Relaxed structures from a DFT study of H2 adsorbed on Al-terminated Al3Ta(110)

They can include metastable forms and reference structures, such as a clean host or a free molecule. Learned potentials proposed many of the starting structures, and made any amorphous part.

A slab (Al66H2Ta18), relaxed in rev-vdW-DF2 with the first 48 atoms held:
86
Lattice="10.8783 0 0 -2.7196 12.8247 0 0 0 25" pbc="T T F"
Al 1.36 2.138 6
Al 4.079 2.138 6
Al 6.799 2.138 6
Al 9.518 2.138 6
Al -1.36 6.412 6
Al 1.36 6.412 6
Al 4.079 6.412 6
Al 6.799 6.412 6
Al -1.36 10.687 6
Al 1.36 10.687 6
Al 4.079 10.687 6
Al 6.799 10.687 6
Al 0 0 7.36
Ta 2.72 0 7.36
Al 5.439 0 7.36
Ta 8.159 0 7.36
Ta 0 4.275 7.36
Al 2.72 4.275 7.36
Ta 5.439 4.275 7.36
Al 8.159 4.275 7.36
Al 0 8.55 7.36
Ta 2.72 8.55 7.36
Al 5.439 8.55 7.36
Ta 8.159 8.55 7.36
Al 1.36 2.138 8.72
Al 4.079 2.138 8.72
Al 6.799 2.138 8.72
Al 9.518 2.138 8.72
Al -1.36 6.412 8.72
Al 1.36 6.412 8.72
Al 4.079 6.412 8.72
Al 6.799 6.412 8.72
Al -1.36 10.687 8.72
Al 1.36 10.687 8.72
Al 4.079 10.687 8.72
Al 6.799 10.687 8.72
Ta 0 0 10.079
Al 2.72 0 10.079
Ta 5.439 0 10.079
Al 8.159 0 10.079
Al 0 4.275 10.079
Ta 2.72 4.275 10.079
Al 5.439 4.275 10.079
Ta 8.159 4.275 10.079
Ta 0 8.55 10.079
Al 2.72 8.55 10.079
Ta 5.439 8.55 10.079
Al 8.159 8.55 10.079
Al 1.36 2.138 11.412
Al 4.079 2.138 11.413
Al 6.799 2.137 11.411
Al 9.519 2.137 11.412
Al -1.36 6.412 11.411
Al 1.36 6.412 11.413
Al 4.079 6.412 11.412
Al 6.799 6.412 11.412
Al -1.36 10.687 11.412
Al 1.36 10.687 11.411
Al 4.079 10.687 11.412
Al 6.799 10.687 11.411
Ta 2.72 0 12.789
Ta 8.159 0 12.789
Ta 0 4.275 12.788
Ta 5.439 4.275 12.788
Ta 2.719 8.55 12.789
Ta 8.159 8.55 12.789
Al 0 0 13.004
Al 5.439 0 13.004
Al 2.72 4.275 13.004
Al 8.159 4.275 13.003
Al 0 8.55 13.004
Al 5.439 8.55 13.003
Al 6.799 2.137 14.049
Al 9.518 2.137 14.05
Al -1.36 6.413 14.049
Al 6.799 6.413 14.049
Al -1.36 10.687 14.05
Al 1.36 10.687 14.05
Al 4.079 10.687 14.05
Al 6.799 10.687 14.05
Al 1.36 2.138 14.05
Al 4.08 2.138 14.05
Al 1.36 6.412 14.05
Al 4.08 6.412 14.05
H 8.109 4.282 16.626
H 8.156 4.301 17.377

A slab (Al66H2Ta18), relaxed in rev-vdW-DF2 with the first 48 atoms held:
86
Lattice="10.8783 0 0 -2.7196 12.8247 0 0 0 25" pbc="T T F"
Al 1.36 2.138 6
Al 4.079 2.138 6
Al 6.799 2.138 6
Al 9.518 2.138 6
Al -1.36 6.412 6
Al 1.36 6.412 6
Al 4.079 6.412 6
Al 6.799 6.412 6
Al -1.36 10.687 6
Al 1.36 10.687 6
Al 4.079 10.687 6
Al 6.799 10.687 6
Al 0 0 7.36
Ta 2.72 0 7.36
Al 5.439 0 7.36
Ta 8.159 0 7.36
Ta 0 4.275 7.36
Al 2.72 4.275 7.36
Ta 5.439 4.275 7.36
Al 8.159 4.275 7.36
Al 0 8.55 7.36
Ta 2.72 8.55 7.36
Al 5.439 8.55 7.36
Ta 8.159 8.55 7.36
Al 1.36 2.138 8.72
Al 4.079 2.138 8.72
Al 6.799 2.138 8.72
Al 9.518 2.138 8.72
Al -1.36 6.412 8.72
Al 1.36 6.412 8.72
Al 4.079 6.412 8.72
Al 6.799 6.412 8.72
Al -1.36 10.687 8.72
Al 1.36 10.687 8.72
Al 4.079 10.687 8.72
Al 6.799 10.687 8.72
Ta 0 0 10.079
Al 2.72 0 10.079
Ta 5.439 0 10.079
Al 8.159 0 10.079
Al 0 4.275 10.079
Ta 2.72 4.275 10.079
Al 5.439 4.275 10.079
Ta 8.159 4.275 10.079
Ta 0 8.55 10.079
Al 2.72 8.55 10.079
Ta 5.439 8.55 10.079
Al 8.159 8.55 10.079
Al 1.36 2.137 11.411
Al 4.079 2.138 11.412
Al 6.799 2.138 11.411
Al 9.518 2.137 11.412
Al -1.36 6.412 11.411
Al 1.36 6.412 11.412
Al 4.079 6.412 11.412
Al 6.799 6.412 11.413
Al -1.36 10.687 11.412
Al 1.36 10.687 11.411
Al 4.079 10.687 11.413
Al 6.799 10.687 11.412
Ta 2.72 0 12.789
Ta 8.159 0 12.789
Ta 0 4.275 12.789
Ta 5.439 4.275 12.789
Ta 2.72 8.55 12.789
Ta 8.159 8.55 12.788
Al 0 0 13.004
Al 5.439 0 13.004
Al 2.72 4.275 13.003
Al 8.159 4.275 13.004
Al 0 8.55 13.003
Al 5.439 8.55 13.004
Al 1.36 2.138 14.05
Al 4.08 2.138 14.05
Al 6.799 2.138 14.05
Al 9.519 2.137 14.05
Al -1.359 6.412 14.05
Al 1.36 6.412 14.049
Al -1.359 10.687 14.05
Al 1.36 10.688 14.049
Al 4.079 6.413 14.05
Al 6.799 6.413 14.05
Al 4.079 10.687 14.05
Al 6.799 10.687 14.05
H 0.178 8.567 16.672
H 0.037 8.563 17.411

A slab (Al66H2Ta18), relaxed in rev-vdW-DF2 with the first 48 atoms held:
86
Lattice="10.8783 0 0 -2.7196 12.8247 0 0 0 25" pbc="T T F"
Al 1.36 2.138 6
Al 4.079 2.138 6
Al 6.799 2.138 6
Al 9.518 2.138 6
Al -1.36 6.412 6
Al 1.36 6.412 6
Al 4.079 6.412 6
Al 6.799 6.412 6
Al -1.36 10.687 6
Al 1.36 10.687 6
Al 4.079 10.687 6
Al 6.799 10.687 6
Al 0 0 7.36
Ta 2.72 0 7.36
Al 5.439 0 7.36
Ta 8.159 0 7.36
Ta 0 4.275 7.36
Al 2.72 4.275 7.36
Ta 5.439 4.275 7.36
Al 8.159 4.275 7.36
Al 0 8.55 7.36
Ta 2.72 8.55 7.36
Al 5.439 8.55 7.36
Ta 8.159 8.55 7.36
Al 1.36 2.138 8.72
Al 4.079 2.138 8.72
Al 6.799 2.138 8.72
Al 9.518 2.138 8.72
Al -1.36 6.412 8.72
Al 1.36 6.412 8.72
Al 4.079 6.412 8.72
Al 6.799 6.412 8.72
Al -1.36 10.687 8.72
Al 1.36 10.687 8.72
Al 4.079 10.687 8.72
Al 6.799 10.687 8.72
Ta 0 0 10.079
Al 2.72 0 10.079
Ta 5.439 0 10.079
Al 8.159 0 10.079
Al 0 4.275 10.079
Ta 2.72 4.275 10.079
Al 5.439 4.275 10.079
Ta 8.159 4.275 10.079
Ta 0 8.55 10.079
Al 2.72 8.55 10.079
Ta 5.439 8.55 10.079
Al 8.159 8.55 10.079
Al 1.36 2.137 11.411
Al 4.08 2.137 11.412
Al 6.799 2.137 11.412
Al 9.518 2.137 11.413
Al -1.36 6.412 11.412
Al 1.36 6.412 11.412
Al 4.079 6.412 11.411
Al 6.799 6.412 11.413
Al -1.36 10.687 11.412
Al 1.36 10.687 11.411
Al 4.079 10.687 11.412
Al 6.799 10.687 11.411
Ta 2.72 0 12.789
Ta 8.159 0 12.789
Ta 0 4.275 12.788
Ta 5.439 4.275 12.788
Ta 8.159 8.55 12.789
Ta 2.72 8.55 12.789
Al 0 0 13.004
Al 5.439 0 13.003
Al 2.72 4.275 13.003
Al 8.159 4.275 13.004
Al 0 8.55 13.004
Al 5.439 8.55 13.004
Al 1.36 2.137 14.05
Al 4.079 2.137 14.049
Al 1.36 6.412 14.05
Al 4.079 6.413 14.049
Al -1.36 10.687 14.05
Al 1.36 10.687 14.05
Al 4.079 10.687 14.05
Al 6.799 10.687 14.05
Al 6.799 2.138 14.05
Al 9.519 2.138 14.05
Al -1.36 6.412 14.05
Al 6.799 6.412 14.05
H 2.837 4.274 16.635
H 2.773 4.277 17.385

A slab (Al66H2Ta18), relaxed in rev-vdW-DF2 with the first 48 atoms held:
86
Lattice="10.8783 0 0 -2.7196 12.8247 0 0 0 25" pbc="T T F"
Al 1.36 2.138 6
Al 4.079 2.138 6
Al 6.799 2.138 6
Al 9.518 2.138 6
Al -1.36 6.412 6
Al 1.36 6.412 6
Al 4.079 6.412 6
Al 6.799 6.412 6
Al -1.36 10.687 6
Al 1.36 10.687 6
Al 4.079 10.687 6
Al 6.799 10.687 6
Al 0 0 7.36
Ta 2.72 0 7.36
Al 5.439 0 7.36
Ta 8.159 0 7.36
Ta 0 4.275 7.36
Al 2.72 4.275 7.36
Ta 5.439 4.275 7.36
Al 8.159 4.275 7.36
Al 0 8.55 7.36
Ta 2.72 8.55 7.36
Al 5.439 8.55 7.36
Ta 8.159 8.55 7.36
Al 1.36 2.138 8.72
Al 4.079 2.138 8.72
Al 6.799 2.138 8.72
Al 9.518 2.138 8.72
Al -1.36 6.412 8.72
Al 1.36 6.412 8.72
Al 4.079 6.412 8.72
Al 6.799 6.412 8.72
Al -1.36 10.687 8.72
Al 1.36 10.687 8.72
Al 4.079 10.687 8.72
Al 6.799 10.687 8.72
Ta 0 0 10.079
Al 2.72 0 10.079
Ta 5.439 0 10.079
Al 8.159 0 10.079
Al 0 4.275 10.079
Ta 2.72 4.275 10.079
Al 5.439 4.275 10.079
Ta 8.159 4.275 10.079
Ta 0 8.55 10.079
Al 2.72 8.55 10.079
Ta 5.439 8.55 10.079
Al 8.159 8.55 10.079
Al 1.36 2.138 11.411
Al 4.08 2.138 11.412
Al 6.799 2.137 11.411
Al 9.519 2.138 11.412
Al -1.36 6.412 11.412
Al 1.36 6.412 11.413
Al 4.079 6.412 11.411
Al 6.799 6.412 11.412
Al -1.36 10.687 11.413
Al 1.36 10.687 11.412
Al 4.079 10.687 11.412
Al 6.799 10.687 11.411
Ta 2.72 0 12.789
Ta 8.159 0.001 12.789
Ta 0.001 4.275 12.789
Ta 5.44 4.275 12.789
Ta 2.72 8.55 12.789
Ta 8.159 8.55 12.789
Al 0.001 0.001 13.003
Al 5.44 0 13.004
Al 2.72 4.275 13.004
Al 8.159 4.275 13.003
Al 0 8.55 13.004
Al 5.44 8.55 13.004
Al 1.36 2.138 14.05
Al 4.08 2.138 14.05
Al 6.8 2.138 14.05
Al 9.519 2.138 14.05
Al 6.8 6.412 14.049
Al 4.08 10.687 14.05
Al 6.8 10.689 14.049
Al -1.359 6.413 14.05
Al 1.361 6.413 14.05
Al 4.08 6.413 14.05
Al -1.359 10.687 14.05
Al 1.361 10.687 14.05
H 5.781 8.574 16.687
H 5.543 8.579 17.401

A slab (Al66H2Ta18), relaxed in rev-vdW-DF2 with the first 48 atoms held:
86
Lattice="10.8783 0 0 -2.7196 12.8247 0 0 0 25" pbc="T T F"
Al 1.36 2.138 6
Al 4.079 2.138 6
Al 6.799 2.138 6
Al 9.518 2.138 6
Al -1.36 6.412 6
Al 1.36 6.412 6
Al 4.079 6.412 6
Al 6.799 6.412 6
Al -1.36 10.687 6
Al 1.36 10.687 6
Al 4.079 10.687 6
Al 6.799 10.687 6
Al 0 0 7.36
Ta 2.72 0 7.36
Al 5.439 0 7.36
Ta 8.159 0 7.36
Ta 0 4.275 7.36
Al 2.72 4.275 7.36
Ta 5.439 4.275 7.36
Al 8.159 4.275 7.36
Al 0 8.55 7.36
Ta 2.72 8.55 7.36
Al 5.439 8.55 7.36
Ta 8.159 8.55 7.36
Al 1.36 2.138 8.72
Al 4.079 2.138 8.72
Al 6.799 2.138 8.72
Al 9.518 2.138 8.72
Al -1.36 6.412 8.72
Al 1.36 6.412 8.72
Al 4.079 6.412 8.72
Al 6.799 6.412 8.72
Al -1.36 10.687 8.72
Al 1.36 10.687 8.72
Al 4.079 10.687 8.72
Al 6.799 10.687 8.72
Ta 0 0 10.079
Al 2.72 0 10.079
Ta 5.439 0 10.079
Al 8.159 0 10.079
Al 0 4.275 10.079
Ta 2.72 4.275 10.079
Al 5.439 4.275 10.079
Ta 8.159 4.275 10.079
Ta 0 8.55 10.079
Al 2.72 8.55 10.079
Ta 5.439 8.55 10.079
Al 8.159 8.55 10.079
Al 1.36 2.137 11.411
Al 4.079 2.138 11.412
Al 6.799 2.138 11.411
Al 9.519 2.137 11.412
Al -1.36 6.412 11.411
Al 1.36 6.412 11.412
Al 4.079 6.412 11.412
Al 6.799 6.412 11.413
Al -1.36 10.687 11.412
Al 1.36 10.687 11.411
Al 4.079 10.687 11.413
Al 6.799 10.687 11.412
Ta 2.72 0 12.789
Ta 8.159 0 12.789
Ta 0 4.275 12.789
Ta 5.439 4.275 12.789
Ta 2.72 8.55 12.788
Ta 8.159 8.55 12.789
Al 0 0 13.004
Al 5.439 0 13.004
Al 2.72 4.275 13.004
Al 8.159 4.275 13.004
Al 0 8.55 13.003
Al 5.439 8.55 13.004
Al 1.36 2.137 14.05
Al 4.08 2.138 14.05
Al 6.799 2.138 14.05
Al 9.519 2.137 14.05
Al -1.359 6.412 14.05
Al 1.36 6.412 14.049
Al -1.359 10.687 14.05
Al 1.36 10.688 14.049
Al 4.079 6.413 14.05
Al 6.799 6.413 14.05
Al 4.079 10.687 14.05
Al 6.799 10.687 14.05
H 0.121 8.556 16.662
H 0.081 8.574 17.413
